Relaxed structures: R-3m RbLaS2(10-14) on I-42m Cu2CdSiTe4(001)

2 cells of RbLaS2(10-14) on 2 of Cu2CdSiTe4(001), with [20-2-1] along [110]; the film is strained by +0.7% and −4.7% in the plane and +1.3% along its normal. The learned potential PET-MAD placed the film on the substrate, for up to three pairs of terminations. DFT then relaxed up to 6 Å on each side of the interface, with the rest of the substrate held and the rest of the film rigid, and the same atoms of each slab alone.

The interface (8 Cd, 16 Cu, 12 La, 12 Rb, 24 S, 8 Si and 32 Te atoms), relaxed in r2SCAN+rVV10:
112
Lattice="6.1193 6.1193 0 -6.1193 6.1193 0 0 0 53.76" pbc="T T F"
Te -1.181 1.543 6.909
Te 1.202 4.6 6.906
Cu -3.065 6.151 6.902
Cu 3.054 6.152 6.902
Te -1.181 7.663 6.909
Te 1.202 10.719 6.906
Cd 3.054 3.055 8.446
Cd 3.054 9.174 8.446
Si -0.002 0.001 8.541
Si -0.002 6.121 8.541
Te -1.428 4.713 10.11
Te 4.691 4.713 10.11
Te -4.696 7.525 10.115
Te 1.423 7.525 10.115
Cu 0 3.06 11.463
Cu -3.06 6.119 11.463
Cu 3.06 6.119 11.463
Cu 0 9.179 11.463
Te -1.655 1.655 12.819
Te -4.465 4.465 12.819
Te 1.655 4.465 12.819
Te -1.655 7.774 12.819
Cd 0 0 14.41
Si -3.06 3.06 14.41
Si 3.06 3.06 14.41
Cd 0 6.119 14.41
Te 1.655 1.655 16.001
Te -1.655 4.465 16.001
Te 4.465 4.465 16.001
Te 1.655 7.774 16.001
Cu 0 3.06 17.357
Cu -3.06 6.119 17.357
Cu 3.06 6.119 17.357
Cu 0 9.179 17.357
Te -1.405 1.405 18.713
Te -4.714 4.714 18.713
Te 1.405 4.714 18.713
Te -1.405 7.524 18.713
Si 0 0 20.304
Cd -3.06 3.06 20.304
Cd 3.06 3.06 20.304
Si 0 6.119 20.304
Te 1.405 1.405 21.895
Te -1.405 4.714 21.895
Te 4.714 4.714 21.895
Te 1.405 7.524 21.895
Cu 0 3.06 23.251
Cu -3.06 6.119 23.251
Cu 3.06 6.119 23.251
Cu 0 9.179 23.251
Te 1.653 4.473 24.605
Te -1.632 7.766 24.604
Te 4.469 7.755 24.596
Te 1.632 10.593 24.587
Cd -0.022 6.085 26.23
Cd 6.097 6.098 26.228
Si -3.078 9.152 26.182
Si 3.037 9.171 26.153
Te -1.736 4.432 27.757
Te 4.363 4.505 27.81
Te -4.319 7.624 27.767
Te 1.746 7.716 27.811
Cu -0.199 2.672 28.786
Cu -0.066 9.1 28.95
Rb -0.404 5.731 30.889
S -0.554 2.446 30.964
S -3.746 5.496 30.983
Rb -3.423 8.804 30.987
La 2.711 8.836 31.013
La 5.724 5.727 31.081
S -0.202 8.932 31.19
S 2.849 5.955 31.296
S 2.614 8.748 33.891
S -0.446 11.783 33.903
La 2.789 5.87 34.132
Rb -0.251 2.803 34.206
Rb -3.325 5.863 34.193
La -0.251 8.91 34.157
S -0.084 6.055 34.369
S -3.115 9.109 34.384
S 2.8 5.861 37.06
S -0.26 8.921 37.06
La 2.987 2.987 37.294
La -0.073 6.046 37.294
Rb 6.046 6.049 37.294
Rb 2.986 9.108 37.294
S 0.115 3.175 37.53
S -2.945 6.235 37.53
S 2.96 2.962 40.215
S -0.099 6.022 40.215
La 0.088 3.147 40.45
La -2.972 6.207 40.45
Rb 3.147 6.209 40.45
Rb 0.087 9.269 40.45
S 0.276 0.276 40.685
S -2.784 3.336 40.685
S 0.072 3.134 43.369
S -2.988 6.193 43.369
La 0.278 0.279 43.606
La -2.781 3.338 43.606
Rb 3.299 3.299 43.588
Rb 0.239 6.358 43.588
S 3.489 6.55 43.769
S 0.429 9.609 43.769
S 0.185 0.187 46.478
S -2.875 3.246 46.478
La 3.388 6.451 46.559
La 0.328 9.511 46.559
Rb 0.393 3.453 46.882
S 3.676 3.676 46.891
Rb -2.667 6.512 46.882
S 0.616 6.735 46.891

The strained slab of R-3m RbLaS2(10-14) alone (12 La, 12 Rb and 24 S atoms), relaxed in r2SCAN+rVV10:
48
Lattice="6.1193 6.1193 0 -6.1193 6.1193 0 0 0 30.24" pbc="T T F"
S -0.616 2.442 7.095
S -3.674 5.503 7.103
Rb -0.392 5.726 7.086
Rb -3.45 8.785 7.078
La 2.719 8.837 7.423
La -0.341 11.896 7.423
S 2.873 5.931 7.496
S -0.186 8.991 7.495
S 2.616 8.732 10.218
S -0.445 11.792 10.218
Rb -0.249 2.808 10.416
La 2.776 5.832 10.385
Rb -3.313 5.863 10.428
La -0.284 8.891 10.384
S -0.08 6.037 10.621
S -3.139 9.096 10.622
S 2.784 5.84 13.311
S -0.275 8.899 13.311
La -0.088 6.025 13.545
La -3.148 9.085 13.545
Rb 2.971 9.087 13.545
Rb -0.089 12.147 13.545
S 0.1 3.154 13.781
S -2.96 6.214 13.781
S -0.114 6 16.466
S -3.174 9.06 16.466
La 0.073 3.126 16.701
La -2.987 6.186 16.701
Rb 3.131 6.188 16.701
Rb 0.072 9.248 16.701
S -2.799 3.315 16.936
S -5.859 6.374 16.936
S 0.057 3.112 19.62
S -3.003 6.172 19.62
Rb 0.224 6.337 19.839
Rb -2.836 9.397 19.839
La -2.797 3.317 19.857
La -5.856 6.377 19.857
S 3.474 6.528 20.02
S 0.414 9.588 20.02
S -2.89 3.225 22.729
S -5.95 6.285 22.729
La 3.372 6.43 22.81
La 0.313 9.49 22.81
Rb 0.378 3.432 23.133
Rb -2.682 6.491 23.133
S 0.601 6.714 23.142
S -2.458 9.774 23.142
